Relaxed structures from a DFT study of the gas-phase ligand exchange ScBr3 + Si2H6 → ScHBr2 + SiH3SiH2Br

They can include metastable forms and fragments. Learned potentials proposed many of the starting structures.

The reactants' complex (3 Br, 6 H, 1 Sc and 2 Si atoms, singlet), relaxed in ωB97X-D3(BJ):
12
pbc="F F F"
Sc 0.85 0.152 2.071
Br -1.446 -0.661 1.872
Br 2.547 -1.451 2.723
Br 1.172 2.366 3.004
Si -1.455 -0.402 -1.701
H -1.678 -1.82 -1.341
H -1.364 -0.259 -3.177
H -2.517 0.48 -1.169
Si 0.588 0.277 -0.806
H 1.644 0.729 -1.741
H 1.225 -0.791 0.052
H 0.434 1.38 0.213
